Relaxed structures: In0.125Ga0.875As/In0.25Al0.375Ga0.375As on InP(001)

Each layer is strained to the substrate's lattice, and an alloy is one quasirandom cell.

A superlattice of the two layers (Al11As48Ga27In10), relaxed in r2SCAN:
96
Lattice="8.3226 0 0 0 8.3226 0 0 0 33.5397" pbc="T T T"
Ga 0.006 4.216 0.644
In 0.01 8.287 0.642
Ga 4.159 4.206 0.698
Ga 4.156 8.28 0.678
As 6.256 4.289 2.013
As 2.167 0.001 2.133
As 2.072 4.173 2.066
As 6.157 8.207 2.079
Ga 2.096 2.1 3.472
In 6.235 2.102 3.454
Ga 2.094 6.234 3.477
Ga 6.232 6.232 3.503
As 0.008 6.246 4.85
As 0.093 2.081 4.904
As 4.075 2.092 4.923
As 4.156 6.231 4.868
Ga 0.021 4.173 6.236
Ga 4.144 4.173 6.239
Ga 0.021 8.314 6.24
Ga 4.143 8.312 6.245
As 6.247 0.003 7.594
As 2.094 4.173 7.602
As 6.232 4.16 7.573
As 2.079 8.314 7.624
Ga 2.093 2.096 8.962
Ga 6.231 2.095 8.956
Ga 2.091 6.23 8.958
Ga 6.23 6.229 8.951
As 4.16 2.073 10.349
As 0.002 2.169 10.29
As 0.011 6.155 10.272
As 4.148 6.249 10.329
Ga 0.02 4.173 11.719
Ga 4.147 4.172 11.688
In 0.021 8.313 11.742
Ga 4.142 8.31 11.726
As 6.224 4.235 13.022
As 2.108 4.156 13.113
As 6.14 8.239 13.134
As 2.182 0.005 13.224
Ga 2.124 6.212 14.529
Ga 6.199 6.205 14.487
Ga 2.129 2.109 14.554
In 6.199 2.108 14.552
As 8.302 6.153 15.801
As 0.1 2.164 15.938
As 4.184 6.224 15.942
As 4.065 2.079 16.082
Al 4.163 4.193 17.347
Al 8.321 4.201 17.292
In 8.314 8.276 17.345
Al 4.163 8.274 17.371
As 2.067 4.283 18.633
As 6.254 4.163 18.69
As 2.17 8.198 18.792
As 6.147 8.317 18.851
In 2.088 2.131 20.13
Al 6.23 2.134 20.135
Al 6.231 6.185 20.138
Ga 2.089 6.18 20.175
As 4.17 6.128 21.522
As 8.312 6.143 21.505
As 4.257 2.184 21.584
As 8.224 2.173 21.567
Ga 4.177 4.171 23.005
Ga 8.303 4.172 23
In 4.178 8.302 23.005
In 8.304 8.304 23.004
As 2.09 4.16 24.367
As 6.229 4.167 24.397
As 2.077 0 24.552
As 6.244 8.317 24.587
Ga 2.092 2.128 25.821
Al 6.228 2.125 25.828
Ga 2.093 6.194 25.819
Ga 6.229 6.192 25.819
As 8.309 6.129 27.141
As 4.163 2.094 27.221
As 8.318 2.199 27.155
As 4.175 6.227 27.205
Al 4.176 4.171 28.571
Al 8.301 4.174 28.61
Al 4.178 8.311 28.578
In 8.296 8.316 28.584
As 2.099 4.243 29.884
As 6.213 4.159 29.988
As 2.179 8.24 29.989
As 6.133 0.01 30.093
In 2.122 2.116 31.415
Al 6.2 2.118 31.42
Ga 2.122 6.205 31.356
Al 6.205 6.213 31.39
As 0.02 6.154 32.662
As 8.225 2.185 32.801
As 4.143 6.226 32.795
As 4.257 2.096 32.935
